Relaxed structures: Zr6CoIn2

The amount of Mg in Zr6CoIn2 was varied, by putting it in place of one In atom in cells of 27 and 18 atoms. In each cell the atoms and the lattice relaxed.

Zr6CoIn2 (P-62m), relaxed in r2SCAN+rVV10 (our DFT code):
{"group": "P-62m", "cell": {"a": 8.07, "c": 3.398}, "sites": [["Co", "1a", 0, 0, 0], ["In", "2d", "1/3", "2/3", 0.5], ["Zr", "3f", 0, 0.3914, 0], ["Zr", "3g", 0, 0.7594, 0.5]]}

Mg substituting for In in Zr6CoIn2 (P-62m), 16.7% Mg, relaxed in r2SCAN (our DFT code):
{"group": "P-6", "cell": {"a": 8.121, "c": 10.159}, "sites": [["Co", "1f", "2/3", "1/3", 0.5], ["Co", "2i", "2/3", "1/3", 0.1673], ["In", "1c", "1/3", "2/3", 0], ["In", "2g", 0, 0, 0.3328], ["In", "2h", "1/3", "2/3", 0.3332], ["Mg", "1a", 0, 0, 0], ["Zr", "3j", 0.4277, 0.3349, 0], ["Zr", "3k", 0.0562, 0.3352, 0.5], ["Zr", "6l", 0.0575, 0.3334, 0.167], ["Zr", "6l", 0.4252, 0.3321, 0.3308]]}

Mg substituting for In in Zr6CoIn2 (P-62m), 16.7% Mg, relaxed in PBEsol (our DFT code):
{"group": "P-6", "cell": {"a": 8.041, "c": 9.985}, "sites": [["Co", "1f", "2/3", "1/3", 0.5], ["Co", "2i", "2/3", "1/3", 0.1671], ["In", "1c", "1/3", "2/3", 0], ["In", "2g", 0, 0, 0.3303], ["In", "2h", "1/3", "2/3", 0.334], ["Mg", "1a", 0, 0, 0], ["Zr", "3j", 0.4249, 0.3346, 0], ["Zr", "3k", 0.0545, 0.3329, 0.5], ["Zr", "6l", 0.055, 0.3346, 0.1663], ["Zr", "6l", 0.423, 0.3324, 0.3314]]}

Mg substituting for In in Zr6CoIn2 (P-62m), 16.7% Mg, relaxed in BEEF-vdW (VASP):
{"group": "P-6", "cell": {"a": 8.166, "c": 10.125}, "sites": [["Co", "1f", "2/3", "1/3", 0.5], ["Co", "2i", "2/3", "1/3", 0.1666], ["In", "1c", "1/3", "2/3", 0], ["In", "2g", 0, 0, 0.3318], ["In", "2h", "1/3", "2/3", 0.333], ["Mg", "1a", 0, 0, 0], ["Zr", "3j", 0.4237, 0.3343, 0], ["Zr", "3k", 0.054, 0.334, 0.5], ["Zr", "6l", 0.0541, 0.333, 0.1659], ["Zr", "6l", 0.4227, 0.3325, 0.3313]]}

Mg substituting for In in Zr6CoIn2 (P-62m), 16.7% Mg, relaxed in r2SCAN+rVV10 (our DFT code):
{"group": "P-6", "cell": {"a": 8.094, "c": 10.121}, "sites": [["Co", "1f", "2/3", "1/3", 0.5], ["Co", "2i", "2/3", "1/3", 0.1673], ["In", "1c", "1/3", "2/3", 0], ["In", "2g", 0, 0, 0.3327], ["In", "2h", "1/3", "2/3", 0.3333], ["Mg", "1a", 0, 0, 0], ["Zr", "3j", 0.427, 0.3349, 0], ["Zr", "3k", 0.0564, 0.3349, 0.5], ["Zr", "6l", 0.0576, 0.3333, 0.167], ["Zr", "6l", 0.4245, 0.3322, 0.3309]]}

Mg substituting for In in Zr6CoIn2 (P-62m), 16.7% Mg, relaxed in HSE06 (our DFT code):
{"group": "P-6", "cell": {"a": 8.126, "c": 10.15}, "sites": [["Co", "1f", "2/3", "1/3", 0.5], ["Co", "2i", "2/3", "1/3", 0.1661], ["In", "1c", "1/3", "2/3", 0], ["In", "2g", 0, 0, 0.3404], ["In", "2h", "1/3", "2/3", 0.3389], ["Mg", "1a", 0, 0, 0], ["Zr", "3j", 0.4303, 0.3351, 0], ["Zr", "3k", 0.0485, 0.3362, 0.5], ["Zr", "6l", 0.0618, 0.3333, 0.1731], ["Zr", "6l", 0.4277, 0.3315, 0.3246]]}

Mg substituting for In in Zr6CoIn2 (P-62m), 25% Mg, relaxed in r2SCAN (our DFT code):
{"group": "P-6", "cell": {"a": 8.146, "c": 6.73}, "sites": [["Co", "2i", "2/3", "1/3", 0.2452], ["In", "1a", 0, 0, 0], ["In", "1c", "1/3", "2/3", 0], ["In", "1d", "1/3", "2/3", 0.5], ["Mg", "1b", 0, 0, 0.5], ["Zr", "3j", 0.4229, 0.0912, 0], ["Zr", "3k", 0.4297, 0.0946, 0.5], ["Zr", "6l", 0.0561, 0.7224, 0.251]]}

Mg substituting for In in Zr6CoIn2 (P-62m), 25% Mg, relaxed in PBEsol (our DFT code):
{"group": "P-6", "cell": {"a": 8.067, "c": 6.613}, "sites": [["Co", "2i", "2/3", "1/3", 0.2472], ["In", "1a", 0, 0, 0], ["In", "1c", "1/3", "2/3", 0], ["In", "1d", "1/3", "2/3", 0.5], ["Mg", "1b", 0, 0, 0.5], ["Zr", "3j", 0.4213, 0.0894, 0], ["Zr", "3k", 0.4263, 0.0914, 0.5], ["Zr", "6l", 0.0533, 0.7192, 0.251]]}

Mg substituting for In in Zr6CoIn2 (P-62m), 25% Mg, relaxed in BEEF-vdW (VASP):
{"group": "P-6", "cell": {"a": 8.189, "c": 6.707}, "sites": [["Co", "2i", "2/3", "1/3", 0.2518], ["In", "1b", 0, 0, 0.5], ["In", "1c", "1/3", "2/3", 0], ["In", "1d", "1/3", "2/3", 0.5], ["Mg", "1a", 0, 0, 0], ["Zr", "3j", 0.4246, 0.3344, 0], ["Zr", "3k", 0.4216, 0.3322, 0.5], ["Zr", "6l", 0.053, 0.3331, 0.2477]]}

Mg substituting for In in Zr6CoIn2 (P-62m), 25% Mg, relaxed in r2SCAN+rVV10 (our DFT code):
{"group": "P-6", "cell": {"a": 8.118, "c": 6.707}, "sites": [["Co", "2i", "2/3", "1/3", 0.2543], ["In", "1b", 0, 0, 0.5], ["In", "1c", "1/3", "2/3", 0], ["In", "1d", "1/3", "2/3", 0.5], ["Mg", "1a", 0, 0, 0], ["Zr", "3j", 0.4287, 0.335, 0], ["Zr", "3k", 0.4226, 0.3318, 0.5], ["Zr", "6l", 0.0564, 0.3337, 0.2489]]}

Mg substituting for In in Zr6CoIn2 (P-62m), 25% Mg, relaxed in HSE06 (our DFT code):
{"group": "P-6", "cell": {"a": 8.143, "c": 6.72}, "sites": [["Co", "2i", "2/3", "1/3", 0.2447], ["In", "1a", 0, 0, 0], ["In", "1c", "1/3", "2/3", 0], ["In", "1d", "1/3", "2/3", 0.5], ["Mg", "1b", 0, 0, 0.5], ["Zr", "3j", 0.4256, 0.0939, 0], ["Zr", "3k", 0.4329, 0.0973, 0.5], ["Zr", "6l", 0.0574, 0.7243, 0.2518]]}
